Relaxed point defects in AlCo3Pt6Nb20 (P2/m)

Each is one defect in a periodic cell, named by the atoms that it adds and removes. Nearby atoms may have rearranged, and its site needn't be the most stable one. Unless it was free, the lattice is the bulk crystal's, which may come from another functional.

One Co vacancy (Al2Co5Nb40Pt12, net moment 1.2 μB), relaxed in r2SCAN:
59
Lattice="-0.0537 0.0011 -9.8346 -9.9198 -0.0008 -9.8194 -0.0518 10.2391 -9.8358" pbc="T T T"
Nb -9.629 7.68 -23.319
Nb -6.795 8.984 -22.8
Pt -9.293 5.113 -22.182
Nb -8.929 2.559 -20.693
Nb -8.935 7.678 -20.687
Co -7.401 5.112 -20.273
Nb -6.312 7.681 -20.035
Nb -3.766 7.679 -19.29
Nb -5.405 5.12 -18.456
Nb -8.159 1.295 -17.909
Nb -8.158 3.825 -17.908
Nb -8.158 6.407 -17.91
Nb -8.155 8.952 -17.908
Pt -5.647 2.56 -17.271
Pt -5.676 7.678 -17.299
Nb -3.3 3.85 -16.508
Nb -3.283 6.375 -16.525
Nb -3.282 8.984 -16.527
Nb -0.449 7.68 -16.006
Nb -6.073 5.168 -15.787
Nb -6.073 10.187 -15.787
Pt -7.597 7.677 -15.37
Pt -7.578 2.559 -15.341
Nb -8.71 0 -15.098
Nb -8.708 5.119 -15.098
Co -5.012 7.679 -14.745
Nb -1.316 5.121 -14.392
Pt -2.449 2.561 -14.148
Pt -2.427 7.682 -14.12
Nb -3.952 5.172 -13.704
Nb -3.951 10.191 -13.703
Nb -9.594 2.559 -13.484
Nb -6.726 1.27 -12.981
Nb -6.724 3.85 -12.982
Nb -6.743 6.374 -12.963
Pt -9.24 0.007 -12.346
Pt -4.379 2.56 -12.218
Pt -4.348 7.68 -12.192
Nb -1.868 1.296 -11.581
Nb -1.867 3.826 -11.581
Nb -1.869 6.407 -11.582
Nb -1.867 8.952 -11.58
Nb -4.622 0 -11.033
Nb -4.62 5.118 -11.033
Co -7.349 0.006 -10.439
Nb -6.26 2.561 -10.182
Al -0.054 0.004 -9.834
Al -0.053 5.117 -9.835
Nb -3.713 2.559 -9.473
Co -2.625 0.009 -9.216
Co -2.623 5.113 -9.215
Nb -1.098 2.562 -8.796
Nb -1.09 7.681 -8.803
Nb -5.353 0.001 -8.621
Pt -0.734 0.008 -7.308
Pt -0.732 5.113 -7.308
Nb -3.248 1.27 -6.673
Nb -0.379 2.56 -6.171
Nb -1.264 0 -4.556
